Relaxed crystal structures

ZnMnGa4Se8 (P-4), relaxed in r2SCAN+rVV10:
{"group": "P-4", "cell": {"a": 5.583, "c": 10.848}, "sites": [["Zn", "1a", 0, 0, 0], ["Mn", "1d", 0.5, 0.5, 0.5], ["Ga", "1b", 0, 0, 0.5], ["Ga", "1c", 0.5, 0.5, 0], ["Ga", "2g", 0, 0.5, 0.2478], ["Se", "4h", 0.2309, 0.2527, 0.6359], ["Se", "4h", 0.2423, 0.7346, 0.8679]]}

CdMnGa4S8 (P-4), relaxed in r2SCAN+rVV10:
{"group": "P-4", "cell": {"a": 5.486, "c": 10.194}, "sites": [["Cd", "1a", 0, 0, 0], ["Mn", "1d", 0.5, 0.5, 0.5], ["Ga", "1b", 0, 0, 0.5], ["Ga", "1c", 0.5, 0.5, 0], ["Ga", "2g", 0, 0.5, 0.2522], ["S", "4h", 0.2387, 0.239, 0.6305], ["S", "4h", 0.2662, 0.7287, 0.8616]]}

CdMnIn4S8 (R3m), relaxed in r2SCAN+rVV10:
{"group": "R3m", "cell": {"a": 7.669, "c": 18.522}, "sites": [["Mn", "3a", 0, 0, 0], ["Cd", "3a", 0, 0, 0.3792], ["In", "3a", 0, 0, 0.6166], ["In", "9b", 0.504, 0.496, 0.4963], ["S", "3a", 0, 0, 0.2414], ["S", "3a", 0, 0, 0.7533], ["S", "9b", 0.1525, 0.8475, 0.0822], ["S", "9b", 0.847, 0.153, 0.9123]]}

CdAl4TcS8 (R3m), relaxed in r2SCAN+rVV10:
{"group": "R3m", "cell": {"a": 7.146, "c": 17.596}, "sites": [["Tc", "3a", 0, 0, 0], ["Cd", "3a", 0, 0, 0.3792], ["Al", "3a", 0, 0, 0.6223], ["Al", "9b", 0.5046, 0.4954, 0.4994], ["S", "3a", 0, 0, 0.2398], ["S", "3a", 0, 0, 0.7544], ["S", "9b", 0.1459, 0.8541, 0.0877], ["S", "9b", 0.8452, 0.1548, 0.9119]]}

ZnAl4TcS8 (Pmn21), relaxed in r2SCAN+rVV10:
{"group": "Pmn2_1", "cell": {"a": 7.058, "b": 7.023, "c": 10.021}, "sites": [["Tc", "2a", 0, -0.0004, 0.5], ["Al", "2a", 0, 0.5067, 0.4975], ["Al", "4b", 0.2566, 0.2485, 0.754], ["Zn", "2a", 0, 0.2454, 0.1238], ["Al", "2a", 0, 0.7528, 0.8771], ["S", "2a", 0, 0.9799, 0.2599], ["S", "2a", 0, 0.513, 0.2603], ["S", "4b", 0.2672, 0.2498, 0.99], ["S", "2a", 0, 0.4874, 0.7421], ["S", "2a", 0, 0.0187, 0.7436], ["S", "4b", 0.265, 0.7483, 0.0115]]}

ZnAl4TcS8 (R-3m), relaxed in r2SCAN+rVV10:
{"group": "R-3m", "cell": {"a": 7.045, "c": 34.73}, "sites": [["Tc", "3a", 0, 0, 0], ["Tc", "3b", 0, 0, 0.5], ["Al", "6c", 0, 0, 0.3111], ["Zn", "6c", 0, 0, 0.189], ["Al", "18h", 0.4998, 0.5002, 0.2487], ["S", "6c", 0, 0, 0.1211], ["S", "6c", 0, 0, 0.3767], ["S", "18h", 0.845, 0.155, 0.0434], ["S", "18h", 0.8468, 0.1532, 0.5439]]}

ZnAl4TcS8 (Cm), relaxed in r2SCAN+rVV10:
{"group": "Cm", "cell": {"a": 12.246, "b": 7.059, "c": 12.232, "beta": 111.24}, "sites": [["Tc", "2a", 0.02, 0, 0.02], ["Tc", "2a", 0.232, 0, 0.2357], ["Al", "2a", 0.4963, 0, 0.5031], ["Al", "2a", 0.3209, 0, 0.9409], ["Al", "2a", 0.6938, 0, 0.0716], ["Zn", "2a", 0.1875, 0, 0.5614], ["Zn", "2a", 0.8142, 0, 0.4371], ["Al", "2a", 0.7556, 0, 0.7532], ["Al", "4b", 0.5057, 0.2519, 0.7546], ["Al", "4b", 0.4958, 0.2452, 0.2598], ["S", "2a", 0.1157, 0, 0.3603], ["S", "2a", 0.8824, 0, 0.6436], ["S", "2a", 0.3713, 0, 0.1375], ["S", "2a", 0.6306, 0, 0.8717], ["S", "2a", 0.891, 0, 0.1338], ["S", "4b", 0.1157, 0.2538, 0.1397], ["S", "2a", 0.1209, 0, 0.8817], ["S", "4b", 0.8905, 0.231, 0.8792], ["S", "2a", 0.3918, 0, 0.6361], ["S", "4b", 0.6229, 0.2329, 0.6359], ["S", "2a", 0.6113, 0, 0.382], ["S", "4b", 0.3729, 0.2255, 0.3702]]}

ZnAl4TcSe8 (P-4), relaxed in r2SCAN+rVV10:
{"group": "P-4", "cell": {"a": 5.624, "c": 10.835}, "sites": [["Zn", "1a", 0, 0, 0], ["Tc", "1d", 0.5, 0.5, 0.5], ["Al", "1b", 0, 0, 0.5], ["Al", "1c", 0.5, 0.5, 0], ["Al", "2g", 0, 0.5, 0.2467], ["Se", "4h", 0.2274, 0.2425, 0.6383], ["Se", "4h", 0.2496, 0.7376, 0.8697]]}

ZnGa4TcTe8 (P-4), relaxed in r2SCAN+rVV10:
{"group": "P-4", "cell": {"a": 6.023, "c": 11.84}, "sites": [["Zn", "1a", 0, 0, 0], ["Tc", "1d", 0.5, 0.5, 0.5], ["Ga", "1b", 0, 0, 0.5], ["Ga", "1c", 0.5, 0.5, 0], ["Ga", "2g", 0, 0.5, 0.2468], ["Te", "4h", 0.2276, 0.2584, 0.6375], ["Te", "4h", 0.2365, 0.7325, 0.8679]]}
